Relaxed crystal structures

Bi2CuFeO6 (R3), relaxed in r2SCAN+U+rVV10:
{"group": "R3", "cell": {"a": 5.515, "c": 13.572}, "sites": [["Bi", "3a", 0, 0, 0], ["Bi", "3a", 0, 0, 0.4981], ["Cu", "3a", 0, 0, 0.7205], ["Fe", "3a", 0, 0, 0.2239], ["O", "9b", 0.1091, 0.3525, 0.7924], ["O", "9b", 0.1111, 0.7626, 0.2926]]}
